Relaxed point defects in Y6GaSe5 (C2/m)

Each is one defect in a periodic cell, named by the atoms that it adds and removes. Nearby atoms may have rearranged, and its site needn't be the most stable one. Unless it was free, the lattice is the bulk crystal's, which may come from another functional.

One Ga vacancy (Ga3Se20Y24), relaxed in r2SCANh:
47
Lattice="5.9213 6.147 -6.6883 -5.9213 6.147 6.6883 2.3824 -24.5879 13.3761" pbc="T T T"
Se 4.747 4.05 -3.356
Y 5.922 -1.998 -1.614
Y 2.433 4.157 -1.644
Y 2.433 8.137 -1.644
Se 3.531 -2.02 0.018
Se 3.531 2.02 0.018
Se 0 4.072 0
Se 0 8.222 0
Y 4.703 -4.152 1.604
Y 1.128 -1.958 1.617
Y 1.128 1.958 1.617
Y 1.242 6.147 1.603
Se 2.349 -4.024 3.323
Se 2.381 0 3.34
Se -1.174 2.097 3.332
Se -1.187 6.147 3.346
Se 5.954 -10.171 3.365
Y 3.465 -6.147 5.039
Y -0.076 0 5.043
Y -3.615 6.147 5.032
Y 3.601 -10.299 5.084
Y 0.001 -4.149 5.074
Ga 4.758 -12.294 6.687
Se 1.191 -10.26 6.688
Ga 1.191 -6.147 6.688
Se 1.191 -2.034 6.688
Ga -2.376 0 6.689
Y 5.998 -18.441 8.344
Y 2.459 -12.294 8.333
Y 2.382 -8.145 8.302
Y -1.082 -6.147 8.337
Y -1.219 -1.995 8.292
Se 3.569 -18.441 10.03
Se 3.556 -14.391 10.044
Se 0.001 -12.294 10.037
Se -3.572 -2.122 10.011
Se 0.033 -8.269 10.053
Y 1.141 -18.441 11.774
Y 1.254 -14.252 11.759
Y 1.254 -10.336 11.759
Y -2.32 -8.142 11.773
Se -1.148 -14.314 13.358
Se -1.148 -10.274 13.358
Y -0.051 -20.431 15.02
Y -0.051 -16.451 15.02
Y -3.54 -10.296 14.99
Se -2.365 -16.344 16.732
